Relaxed point defects in Zn2SiO4 (Pbca)

Each is one defect in a periodic cell, named by the atoms that it adds and removes. Nearby atoms may have rearranged, and its site needn't be the most stable one. Unless it was free, the lattice is the bulk crystal's, which may come from another functional.

N in place of one O atom (NO63Si16Zn32, charge +1), loosely relaxed in r2SCAN:
112
Lattice="-6.1082 0 -9.6774 -6.1082 0 9.6774 -6.1082 10.9045 0" pbc="T T T"
Si -11.372 9.532 -8.52
Zn -9.514 7.114 -7.903
O -10.08 5.212 -7.661
O -11.178 8.151 -7.637
O -11.63 10.73 -7.434
O -7.131 2.73 -6.954
Zn -8.712 1.639 -6.521
Si -6.99 4.099 -6.05
Zn -10.163 4.752 -5.718
Zn -11.284 10.205 -5.59
O -8.32 4.389 -5.154
O -5.703 4.012 -5.051
O -9.633 9.415 -4.981
O -13.129 9.819 -4.978
O -10.107 6.532 -4.693
O -12.676 6.938 -4.681
O -5.193 1.066 -4.584
O -8.635 1.464 -4.569
Zn -8.262 6.162 -4.137
Zn -7.003 0.667 -3.921
Si -9.984 1.347 -3.658
Si -3.885 1.372 -3.662
Si -11.373 6.835 -3.704
Zn -11.883 3.747 -3.072
Zn -5.784 3.749 -3.089
Zn -9.507 9.223 -2.994
O -10.224 2.709 -2.764
O -4.102 2.758 -2.791
O -11.185 8.196 -2.777
O -9.724 0.144 -2.57
O -11.585 5.623 -2.621
O -5.492 5.607 -2.617
O -3.615 0.203 -2.548
O -8.578 5.644 -2.283
O -7.182 2.832 -2.082
O -8.106 8.196 -2.06
O -6.508 0.303 -2.036
O -14.2 8.218 -2.048
Zn -8.9 3.783 -1.842
Zn -12.514 9.242 -1.766
Zn -6.477 9.262 -1.823
Si -14.392 6.832 -1.176
Si -8.308 6.819 -1.182
Si -6.925 1.571 -1.075
Zn -5.192 6.642 -0.97
Zn -11.249 6.155 -0.776
Zn -10.052 0.725 -0.744
Zn -3.992 0.869 -0.72
O -6.973 6.459 -0.274
O -8.194 1.137 -0.157
O -2.093 1.093 -0.202
O -11.72 1.498 -0.183
O -13.117 6.515 -0.223
O -15.711 6.925 -0.203
O -9.578 6.938 -0.17
N -5.531 1.993 -0.014
O -2.655 3.897 0.133
O -8.723 3.972 0.137
O -5.317 3.531 0.163
O -11.316 4.364 0.194
O -12.676 9.434 0.199
O -6.566 9.404 0.172
O -16.176 9.833 0.224
O -10.104 9.932 0.216
Zn -13.183 4.709 0.707
Zn -7.049 4.718 0.719
Zn -14.325 10.219 0.795
Zn -8.224 10.232 0.776
Si -10.015 4.075 1.133
Si -3.903 3.833 1.153
Si -11.366 9.53 1.165
Zn -11.865 1.707 1.785
Zn -9.466 7.159 1.817
Zn -5.748 1.645 1.986
O -11.16 8.149 2.038
O -10.194 2.723 2.06
O -3.992 2.621 2.231
O -9.781 5.286 2.208
O -11.639 10.682 2.29
O -12.904 5.31 2.543
O -6.745 5.257 2.543
O -14.684 10.722 2.632
O -8.547 10.688 2.644
O -7.164 2.692 2.801
O -14.28 8.135 2.783
O -8.108 8.137 2.819
Zn -8.856 1.702 3.048
Zn -6.417 7.137 3.024
Zn -12.558 7.173 2.997
Si -6.988 4.076 3.666
Si -14.449 9.504 3.704
Si -8.3 9.494 3.736
Zn -10.129 4.742 4.036
Zn -11.273 10.132 4.115
O -5.684 3.982 4.639
O -8.281 4.39 4.602
O -13.142 9.794 4.642
O -9.613 9.374 4.706
O -8.703 1.487 5.022
O -10.088 6.543 5.023
O -12.687 6.945 4.992
O -5.152 1.04 5.052
Zn -7.038 0.71 5.577
Zn -8.23 6.175 5.57
Si -11.388 6.798 5.957
Zn -9.495 9.168 6.67
O -11.188 8.113 6.99
O -6.67 0.211 7.424
O -8.541 5.64 7.414
O -7.132 2.765 7.616
Zn -8.821 3.76 7.798
Si -6.919 1.403 8.521

N in place of one O atom (NO63Si16Zn32, atomic moments summing to 0.7 μB), loosely relaxed in r2SCAN:
112
Lattice="-6.1082 0 -9.6774 -6.1082 0 9.6774 -6.1082 10.9045 0" pbc="T T T"
Si -11.382 9.537 -8.519
Zn -9.502 7.205 -7.889
O -11.189 8.189 -7.589
O -9.757 5.329 -7.457
O -11.621 10.757 -7.453
O -7.133 2.738 -6.922
Zn -8.815 1.734 -6.635
Si -6.941 4.093 -6.002
Zn -10.096 4.746 -5.628
Zn -11.271 10.203 -5.619
O -8.242 4.374 -5.064
O -13.128 9.819 -5.068
O -5.638 3.966 -5.029
O -9.619 9.419 -5.012
O -8.705 1.487 -4.664
O -12.683 6.938 -4.656
O -5.195 1.071 -4.611
O -10.08 6.529 -4.622
Zn -7.053 0.692 -4.082
Zn -8.228 6.151 -4.067
Si -10.006 1.362 -3.687
Si -3.891 1.359 -3.678
Si -11.379 6.811 -3.683
Zn -5.764 3.714 -3.067
Zn -11.877 3.718 -3.038
Zn -9.505 9.173 -3.034
O -10.196 2.71 -2.755
O -4.084 2.721 -2.768
O -11.183 8.165 -2.759
O -9.771 0.133 -2.632
O -3.636 0.151 -2.604
O -11.625 5.601 -2.606
O -5.519 5.592 -2.619
O -6.754 0.127 -2.246
O -8.568 5.601 -2.232
O -7.151 2.72 -2.106
O -14.242 8.156 -2.081
O -8.127 8.163 -2.079
Zn -8.833 3.726 -1.796
Zn -12.562 9.159 -1.8
Zn -6.448 9.163 -1.797
Si -7.004 1.357 -1.199
Si -14.437 6.807 -1.153
Si -8.32 6.81 -1.157
Zn -10.133 0.662 -0.801
Zn -3.989 0.718 -0.763
Zn -5.168 6.129 -0.786
Zn -11.279 6.154 -0.777
O -8.292 1.074 -0.248
O -2.132 1.071 -0.219
O -11.753 1.486 -0.178
N -5.628 1.517 -0.157
O -13.133 6.539 -0.213
O -7.017 6.519 -0.222
O -15.74 6.929 -0.18
O -9.621 6.934 -0.18
O -8.693 3.965 0.175
O -2.587 3.955 0.191
O -5.188 4.339 0.219
O -11.297 4.374 0.216
O -6.569 9.411 0.176
O -12.672 9.463 0.17
O -16.186 9.808 0.221
O -10.07 9.818 0.212
Zn -7.042 4.749 0.787
Zn -13.15 4.756 0.776
Zn -14.339 10.225 0.781
Zn -8.22 10.203 0.773
Si -9.995 4.091 1.152
Si -3.884 4.095 1.173
Si -11.371 9.55 1.156
Zn -11.868 1.735 1.793
Zn -5.767 1.761 1.784
Zn -9.503 7.188 1.788
O -10.189 2.741 2.078
O -4.081 2.778 2.143
O -11.189 8.188 2.067
O -9.748 5.306 2.222
O -11.611 10.763 2.228
O -12.805 5.308 2.607
O -6.694 5.298 2.616
O -14.679 10.762 2.616
O -8.566 10.756 2.607
O -7.135 2.733 2.79
O -14.236 8.197 2.756
O -8.129 8.186 2.752
Zn -8.819 1.743 3.05
Zn -12.557 7.191 3.043
Zn -6.449 7.181 3.051
Si -6.94 4.091 3.697
Si -14.429 9.547 3.685
Si -8.323 9.539 3.674
Zn -10.093 4.758 4.056
Zn -11.273 10.22 4.059
O -8.246 4.375 4.628
O -13.125 9.826 4.619
O -5.641 3.98 4.676
O -9.624 9.415 4.651
O -8.701 1.482 5.019
O -12.679 6.936 5.013
O -5.2 1.09 5.053
O -10.074 6.53 5.06
Zn -7.049 0.696 5.618
Zn -8.223 6.143 5.629
Si -11.38 6.81 5.992
Zn -9.501 9.156 6.621
O -11.183 8.159 6.919
O -6.691 0.144 7.451
O -8.569 5.588 7.46
O -7.14 2.711 7.599
Zn -8.822 3.706 7.894
Si -6.943 1.358 8.521

N in place of one O atom (NO63Si16Zn32, charge +3, atomic moments summing to 1.5 μB), loosely relaxed in r2SCAN:
112
Lattice="-6.1082 0 -9.6774 -6.1082 0 9.6774 -6.1082 10.9045 0" pbc="T T T"
Si -11.467 9.54 -8.59
Zn -9.563 7.166 -7.859
O -11.254 8.157 -7.719
O -11.735 10.715 -7.479
O -9.758 5.26 -7.423
O -7.16 2.704 -6.832
Zn -8.82 1.629 -6.547
Si -6.898 4.114 -6.012
Zn -11.522 10.168 -5.622
Zn -9.997 4.817 -5.496
O -9.814 9.433 -5.097
O -5.577 4.049 -5.031
O -8.125 4.503 -5.024
O -13.426 9.712 -4.965
O -12.518 6.932 -4.692
O -5.348 1.039 -4.581
O -8.781 1.471 -4.597
O -9.884 6.609 -4.588
Zn -7.927 6.371 -4.17
Zn -7.208 0.554 -3.984
Si -3.962 1.307 -3.746
Si -11.231 6.822 -3.698
Si -10.084 1.346 -3.625
Zn -5.888 3.332 -3.303
Zn -11.927 3.727 -3.063
Zn -9.512 9.179 -3.149
O -4.129 2.669 -2.818
O -3.638 0.128 -2.664
O -10.257 2.694 -2.676
O -11.489 5.58 -2.658
O -11.122 8.144 -2.722
O -9.822 0.18 -2.514
O -8.3 5.589 -2.375
O -8.07 8.145 -2.274
O -6.74 0.114 -2.176
O -7.201 2.679 -2.118
O -14.201 8.154 -1.993
Zn -8.829 3.793 -1.897
Zn -15.712 9.324 -1.873
Zn -12.493 9.143 -1.804
Zn -6.599 9.316 -1.835
Si -8.217 6.817 -1.31
Si -6.975 1.359 -1.147
Si -14.318 6.769 -1.11
Zn -5.098 6.757 -1.109
N -4.938 4.612 -1.049
Zn -4.026 0.669 -0.837
Zn -10.122 1.099 -0.759
Zn -11.19 6.152 -0.829
O -6.862 6.568 -0.399
O -9.474 6.891 -0.286
O -8.276 1.114 -0.193
O -2.202 1.083 -0.19
O -5.651 1.537 -0.216
O -13.021 6.516 -0.176
O -15.66 6.92 -0.169
O -11.843 1.543 -0.127
O -8.658 3.991 0.109
O -11.228 4.367 0.139
O -12.748 9.417 0.148
O -6.692 9.422 0.15
O -16.281 9.818 0.078
O -2.528 3.941 0.178
O -5.133 4.265 0.194
O -10.124 9.831 0.174
Zn -13.048 4.698 0.708
Zn -7.203 4.996 0.794
Zn -14.378 10.236 0.753
Zn -8.318 10.248 0.867
Si -9.961 4.068 1.108
Si -11.429 9.532 1.098
Si -3.695 3.999 1.269
Zn -5.778 1.71 1.747
Zn -9.541 7.146 1.68
Zn -11.889 1.729 1.848
O -10.176 2.697 1.987
O -11.195 8.151 1.954
O -4.039 2.646 2.069
O -9.698 5.269 2.195
O -11.726 10.731 2.175
O -12.767 5.275 2.548
O -6.586 5.287 2.55
O -14.799 10.738 2.546
O -7.095 2.718 2.747
Zn -12.621 7.185 2.834
O -14.318 8.171 2.788
O -8.881 10.585 2.756
O -8.255 8.028 2.859
Zn -8.794 1.736 2.971
Zn -6.456 7.194 3.048
Si -6.85 4.074 3.646
Si -14.581 9.558 3.656
Si -8.593 9.335 3.777
Zn -11.505 10.333 4.018
Zn -9.987 4.808 4.081
O -5.551 3.964 4.632
O -8.133 4.393 4.596
O -13.324 9.898 4.645
O -10.086 9.013 4.652
O -12.343 7.263 4.846
O -8.811 1.493 4.926
O -5.269 1.065 5.107
O -9.864 6.473 5.209
Si -10.884 7.677 5.432
Zn -7.173 0.785 5.632
Zn -8.003 6.104 5.675
O -11.101 8.136 7.045
O -6.73 0.244 7.444
O -8.439 5.568 7.49
O -7.204 2.754 7.602
Zn -8.906 3.718 7.834
Si -7.018 1.417 8.552

N in place of one O atom (NO63Si16Zn32, charge +2, atomic moments summing to 0.7 μB), relaxed in r2SCAN:
112
Lattice="-6.1082 0 -9.6774 -6.1082 0 9.6774 -6.1082 10.9045 0" pbc="T T T"
Si -11.341 9.53 -8.534
Zn -9.532 7.076 -7.91
O -10.121 5.147 -7.664
O -11.164 8.154 -7.638
O -11.622 10.732 -7.458
O -7.091 2.76 -6.998
Zn -8.561 1.589 -6.545
Si -6.98 4.121 -6.074
Zn -10.15 4.785 -5.695
Zn -11.28 10.213 -5.614
O -8.307 4.394 -5.167
O -5.69 4.035 -5.085
O -9.642 9.413 -4.984
O -13.113 9.797 -4.987
O -10.109 6.546 -4.69
O -12.679 6.936 -4.683
O -5.19 1.067 -4.597
O -8.622 1.451 -4.597
Zn -8.258 6.177 -4.143
Zn -6.995 0.64 -3.944
Si -9.988 1.351 -3.719
Si -3.884 1.379 -3.671
Si -11.38 6.843 -3.701
Zn -5.803 3.749 -3.144
Zn -11.897 3.759 -3.068
Zn -9.53 9.234 -3.006
O -10.231 2.719 -2.842
O -4.119 2.765 -2.803
O -11.196 8.199 -2.771
O -9.782 0.152 -2.621
O -11.597 5.627 -2.623
O -5.513 5.601 -2.626
O -3.611 0.215 -2.549
O -8.604 5.667 -2.294
O -6.512 0.296 -2.057
O -7.209 2.835 -2.128
O -8.129 8.223 -2.063
O -14.216 8.225 -2.023
Zn -8.927 3.8 -1.887
Zn -6.48 9.261 -1.834
Zn -12.515 9.225 -1.74
Si -14.419 6.832 -1.165
Si -8.348 6.846 -1.196
Si -6.967 1.565 -1.141
Zn -5.226 6.639 -0.976
Zn -10.034 0.708 -0.776
Zn -11.287 6.154 -0.775
Zn -3.903 0.81 -0.699
O -7.013 6.483 -0.281
O -2.031 1.066 -0.185
O -8.178 1.158 -0.162
O -11.677 1.512 -0.211
N -5.429 2.06 -0.249
O -13.149 6.515 -0.204
O -15.745 6.902 -0.202
O -9.618 6.956 -0.18
O -2.699 3.847 0.121
O -8.771 3.971 0.099
O -5.359 3.355 0.249
O -11.358 4.359 0.192
O -6.526 9.386 0.15
O -12.647 9.473 0.218
O -16.143 9.838 0.213
O -10.068 9.938 0.25
Zn -13.227 4.689 0.691
Zn -7.225 4.836 0.781
Zn -14.302 10.244 0.808
Zn -8.167 10.192 0.786
Si -10.05 4.078 1.116
Si -3.889 3.752 1.196
Si -11.353 9.615 1.196
Zn -11.827 1.709 1.755
Zn -9.508 7.197 1.8
O -10.18 2.738 2.062
O -11.16 8.252 2.133
O -9.779 5.303 2.174
O -3.923 2.542 2.267
O -11.622 10.769 2.312
O -12.923 5.329 2.514
O -6.757 5.28 2.559
O -14.694 10.721 2.638
O -8.525 10.653 2.638
O -14.306 8.125 2.767
O -8.12 8.114 2.818
O -7.152 2.705 2.855
Zn -8.846 1.703 3.04
Zn -5.528 1.666 2.978
Zn -12.586 7.176 2.967
Zn -6.41 7.165 3.031
Si -7.006 4.113 3.69
Si -14.472 9.488 3.69
Si -8.288 9.469 3.738
Zn -10.118 4.773 4.014
Zn -11.297 9.87 4.054
O -5.673 3.969 4.625
O -8.288 4.423 4.627
O -13.146 9.766 4.62
O -9.595 9.368 4.718
O -5.151 1.056 4.929
O -8.691 1.486 5.024
O -10.099 6.561 5.015
O -12.69 6.953 4.974
Zn -7.052 0.646 5.575
Zn -8.249 6.218 5.578
Si -11.4 6.795 5.952
Zn -9.504 9.165 6.685
O -11.201 8.113 6.979
O -6.639 0.217 7.404
O -8.549 5.646 7.415
O -7.131 2.768 7.618
Zn -8.819 3.762 7.762
Si -6.885 1.406 8.511

N in place of one O atom (NO127Si32Zn64, charge -1), relaxed in r2SCAN:
224
Lattice="0 10.9045 -9.6774 0 -10.9045 -9.6774 -12.2164 0 -9.6774" pbc="T T T"
O -11.624 -0.129 -26.792
Zn -11.275 -0.7 -24.974
O -9.619 -1.485 -24.369
O -11.75 3.906 -24.411
O -11.304 1.064 -23.96
O -8.701 1.477 -24.016
Zn -7.048 0.701 -23.405
Si -11.377 -4.092 -23.044
Si -9.996 1.348 -23.032
Zn -9.499 -1.744 -22.402
Zn -11.886 3.662 -22.419
O -11.184 -2.741 -22.116
O -10.187 2.69 -22.104
O -11.623 -5.309 -21.977
O -9.748 0.132 -21.962
O -3.667 0.162 -21.973
O -11.687 5.497 -22.026
O -6.705 0.153 -21.574
O -8.128 -2.736 -21.428
O -7.156 2.72 -21.436
Zn -6.448 -1.728 -21.139
Zn -8.853 3.745 -21.132
Si -8.319 -4.088 -20.504
Si -6.956 1.374 -20.509
Zn -11.278 6.526 -20.335
Zn -11.259 -4.76 -20.148
Zn -10.106 0.703 -20.135
Zn -4.004 0.704 -20.141
O -7.014 -4.372 -19.573
O -8.254 1.08 -19.57
O -2.158 1.104 -19.57
O -11.76 -9.408 -19.539
O -9.618 -3.963 -19.525
O -11.763 1.486 -19.537
O -5.654 1.497 -19.533
O -9.549 6.927 -19.483
O -8.683 -6.932 -19.177
O -6.579 -1.481 -19.168
O -8.663 3.961 -19.166
O -11.25 4.441 -19.199
O -11.286 -6.53 -19.145
O -10.078 -1.073 -19.129
O -3.981 -1.065 -19.132
O -5.177 4.373 -19.14
Zn -7.025 -6.148 -18.577
Zn -8.227 -0.685 -18.556
Zn -2.125 -0.685 -18.581
Zn -7.031 4.776 -18.578
Si -9.987 -6.814 -18.202
Si -11.379 -1.357 -18.19
Si -5.277 -1.354 -18.192
Si -9.996 4.129 -18.232
Si -3.881 4.095 -18.198
Si -11.39 9.56 -18.193
Zn -11.877 -9.163 -17.569
Zn -3.394 -3.71 -17.557
Zn -11.864 1.749 -17.565
Zn -5.769 1.745 -17.564
Zn -9.501 7.194 -17.552
Zn -9.504 -3.718 -17.543
O -10.186 -8.171 -17.287
O -11.186 -2.714 -17.274
O -5.08 -2.704 -17.267
O -4.083 2.741 -17.277
O -10.197 2.762 -17.301
O -11.185 8.208 -17.265
O -9.746 -5.604 -17.13
O -3.644 -5.591 -17.125
O -11.621 -0.14 -17.122
O -5.522 -0.135 -17.125
O -9.734 5.309 -17.12
O -3.641 5.312 -17.129
O -6.694 -5.593 -16.743
O -8.576 -0.138 -16.728
O -2.47 -0.149 -16.739
O -6.682 5.306 -16.737
O -7.135 -8.16 -16.593
O -8.134 -2.707 -16.582
O -2.023 -2.718 -16.584
O -7.136 2.738 -16.588
O -1.05 2.735 -16.622
O -8.122 8.195 -16.583
Zn -8.818 -9.164 -16.308
Zn -6.452 -3.709 -16.299
Zn -2.719 1.732 -16.305
Zn -8.836 1.755 -16.325
Zn -6.445 7.19 -16.311
Si -6.946 -6.805 -15.668
Si -8.334 -1.355 -15.651
Si -2.219 -1.363 -15.669
Si -6.936 4.091 -15.669
Si -0.839 4.079 -15.686
Si -8.317 9.548 -15.667
Zn -10.109 -6.158 -15.29
Zn -3.994 -6.142 -15.299
Zn -11.272 -0.704 -15.281
Zn -5.174 -0.681 -15.291
Zn -10.093 4.752 -15.305
Zn -3.983 4.768 -15.292
O -2.136 -6.522 -14.753
O -5.642 -6.934 -14.695
O -8.244 -6.527 -14.733
O -9.623 -1.476 -14.669
O -3.521 -1.478 -14.693
O -7.017 -1.072 -14.733
O -0.916 -1.08 -14.733
O -11.752 3.977 -14.709
O -5.634 3.968 -14.693
O -8.237 4.376 -14.731
O -2.135 4.368 -14.74
O -7.016 9.833 -14.729
O -5.2 -9.809 -14.301
O -10.105 -4.407 -14.319
O -3.967 -4.365 -14.307
O -6.575 -3.969 -14.333
O -0.459 -3.966 -14.345
O -11.305 1.079 -14.283
O -5.199 1.089 -14.284
O -8.699 1.504 -14.349
O -2.594 1.485 -14.333
O -10.071 6.532 -14.297
O -3.964 6.536 -14.291
O -6.573 6.94 -14.34
Zn -2.117 -4.753 -13.748
Zn -8.26 -4.722 -13.73
Zn -7.064 0.691 -13.724
Zn -0.946 0.689 -13.726
Zn -8.221 6.147 -13.733
Zn -2.095 6.143 -13.716
Si -3.899 -9.526 -13.362
Si -5.268 -4.084 -13.365
Si -9.993 1.366 -13.362
Si -3.894 1.37 -13.352
Si -5.271 6.82 -13.363
Si -11.394 -4.115 -13.33
Zn -5.786 -7.177 -12.721
Zn -3.39 -1.729 -12.724
Zn -11.881 3.712 -12.742
Zn -5.767 3.719 -12.724
Zn -3.401 9.182 -12.73
Zn -9.639 -1.787 -12.629
O -4.093 -8.173 -12.439
O -5.065 -2.733 -12.441
O -10.194 2.727 -12.445
O -4.082 2.724 -12.429
O -5.089 8.176 -12.442
O -5.495 -5.303 -12.297
O -9.714 0.165 -12.293
O -3.644 0.153 -12.285
O -5.529 5.605 -12.295
N -11.162 -2.874 -12.204
O -8.539 -5.293 -11.891
O -2.454 -5.298 -11.91
O -0.596 0.134 -11.896
O -6.678 0.165 -11.894
O -8.572 5.604 -11.898
O -2.508 5.631 -11.889
O -1.038 -8.173 -11.756
O -2.015 -2.732 -11.761
O -1.063 2.686 -11.769
O -8.085 -2.73 -11.749
O -7.14 2.727 -11.75
O -2.077 8.215 -11.729
Zn -2.72 -7.179 -11.468
Zn -6.446 -1.722 -11.475
Zn -0.333 -1.739 -11.46
Zn -8.827 3.718 -11.469
Zn -2.708 3.743 -11.46
Si -0.852 -9.53 -10.83
Si -8.284 -4.074 -10.821
Si -2.201 -4.086 -10.839
Si -6.945 1.373 -10.826
Si -0.85 1.353 -10.83
Si -2.238 6.855 -10.827
Zn -5.143 -4.754 -10.469
Zn -10.112 0.689 -10.47
Zn -3.998 0.702 -10.453
Zn -5.16 6.148 -10.467
O -6.969 -4.366 -9.894
O -0.895 -4.369 -9.91
O -3.497 -3.961 -9.857
O -8.25 1.087 -9.896
O -2.147 1.075 -9.887
O -0.922 6.581 -9.914
O -5.644 1.499 -9.847
O -3.537 6.954 -9.837
O -2.58 -6.926 -9.498
O -6.57 -1.468 -9.492
O -0.463 -1.482 -9.492
O -3.967 -1.075 -9.457
O -2.552 3.99 -9.49
O -5.168 4.377 -9.462
O -0.475 9.453 -9.483
O -10.081 -1.059 -9.441
Zn -0.848 4.809 -8.986
Zn -0.923 -6.141 -8.906
Zn -8.231 -0.692 -8.9
Zn -2.115 -0.693 -8.89
Si -5.269 -1.352 -8.519
Si -3.86 4.102 -8.526
Zn -3.391 -3.711 -7.884
Zn -5.753 1.755 -7.879
O -5.073 -2.705 -7.595
O -4.065 2.747 -7.604
O -5.51 -0.133 -7.451
O -0.591 -5.603 -7.072
O -8.56 -0.142 -7.059
O -2.47 -0.139 -7.064
O -0.587 5.303 -7.093
O -2.02 -2.706 -6.925
O -1.025 2.733 -6.914
Zn -0.334 -3.718 -6.612
Zn -2.703 1.745 -6.626
Zn -0.336 7.178 -6.648
Si -2.219 -1.357 -5.998
Si -0.834 4.1 -6.016
Zn -5.167 -0.68 -5.62
O -0.919 -1.069 -5.066
O -3.521 -1.478 -5.022
O -0.47 -3.97 -4.673
O -2.594 1.495 -4.656
Zn -0.945 0.687 -4.047
O -0.623 0.158 -2.214
Zn -0.306 -1.744 -1.828

Al in place of one Si atom (AlO64Si15Zn32, charge +1, atomic moments summing to 1.8 μB), relaxed in r2SCAN:
112
Lattice="-6.1082 0 -9.6774 -6.1082 0 9.6774 -6.1082 10.9045 0" pbc="T T T"
Si -11.393 9.55 -8.496
Zn -9.522 7.179 -7.895
O -11.192 8.189 -7.587
O -9.737 5.299 -7.452
O -11.631 10.762 -7.422
O -7.138 2.731 -6.911
Zn -8.822 1.729 -6.639
Si -6.933 4.087 -6
Zn -10.096 4.743 -5.626
Zn -11.29 10.196 -5.595
O -8.232 4.381 -5.056
O -5.631 3.98 -5.019
O -9.627 9.404 -5.025
O -13.147 9.814 -5.035
O -8.702 1.492 -4.666
O -12.677 6.925 -4.661
O -5.2 1.077 -4.616
O -10.087 6.523 -4.637
Zn -7.058 0.694 -4.052
Zn -8.235 6.165 -4.093
Si -9.999 1.38 -3.68
Si -3.891 1.354 -3.687
Si -11.374 6.81 -3.684
Zn -11.881 3.725 -3.042
Zn -5.773 3.678 -3.039
Zn -9.494 9.163 -3.049
O -10.196 2.738 -2.772
O -4.082 2.706 -2.762
O -11.177 8.165 -2.769
O -3.641 0.139 -2.62
O -9.734 0.185 -2.595
O -5.494 5.522 -2.615
O -11.619 5.601 -2.611
O -8.552 5.614 -2.251
O -6.695 0.138 -2.224
O -7.158 2.693 -2.097
O -14.23 8.168 -2.077
O -8.119 8.184 -2.076
Zn -8.819 3.734 -1.811
Zn -12.549 9.165 -1.803
Zn -6.452 9.21 -1.735
Si -6.952 1.351 -1.155
Si -14.422 6.817 -1.158
Si -8.313 6.824 -1.172
Zn -10.109 0.712 -0.76
Zn -3.997 0.695 -0.789
Zn -11.266 6.154 -0.781
Zn -5.152 6.172 -0.828
O -8.248 1.069 -0.21
O -2.151 1.087 -0.205
O -11.763 1.498 -0.165
O -5.646 1.493 -0.187
O -13.121 6.523 -0.223
O -7 6.525 -0.249
O -15.723 6.928 -0.183
O -9.607 6.934 -0.185
O -8.684 3.962 0.162
O -2.584 3.964 0.169
O -11.289 4.371 0.204
O -5.18 4.389 0.209
O -12.685 9.413 0.173
O -6.597 9.43 0.222
O -16.201 9.837 0.24
O -10.083 9.827 0.214
Zn -13.143 4.738 0.761
Zn -7.031 4.753 0.764
Zn -14.338 10.191 0.784
Zn -8.248 10.22 0.808
Si -9.985 4.084 1.138
Si -3.884 4.09 1.148
Si -11.384 9.533 1.148
Zn -11.868 1.733 1.808
Zn -5.753 1.719 1.784
Zn -9.499 7.177 1.791
O -10.187 2.738 2.071
O -4.081 2.737 2.071
O -11.188 8.172 2.06
O -9.737 5.294 2.213
O -11.631 10.74 2.229
O -12.794 5.293 2.598
O -6.698 5.295 2.606
O -8.61 10.735 2.648
O -14.672 10.774 2.616
O -14.255 8.222 2.693
O -7.123 2.723 2.752
O -8.141 8.17 2.781
Zn -8.814 1.745 3.036
Zn -12.595 7.184 2.977
Zn -6.451 7.176 3.042
Si -6.928 4.074 3.672
Si -14.447 9.539 3.664
Si -8.342 9.516 3.711
Zn -10.077 4.719 4.036
Zn -11.267 10.208 4.061
O -8.233 4.345 4.617
O -13.135 9.821 4.603
O -5.635 3.953 4.658
O -9.65 9.357 4.69
O -12.793 7.062 4.931
O -8.698 1.479 5.011
O -10.006 6.481 5.008
O -5.195 1.064 5.067
Zn -7.048 0.701 5.625
Zn -8.201 6.135 5.607
Al -11.409 6.896 5.982
Zn -9.523 9.203 6.708
O -11.173 8.238 7.065
O -8.566 5.606 7.437
O -6.714 0.168 7.462
O -7.143 2.728 7.606
Zn -8.828 3.723 7.878
Si -6.957 1.379 8.537
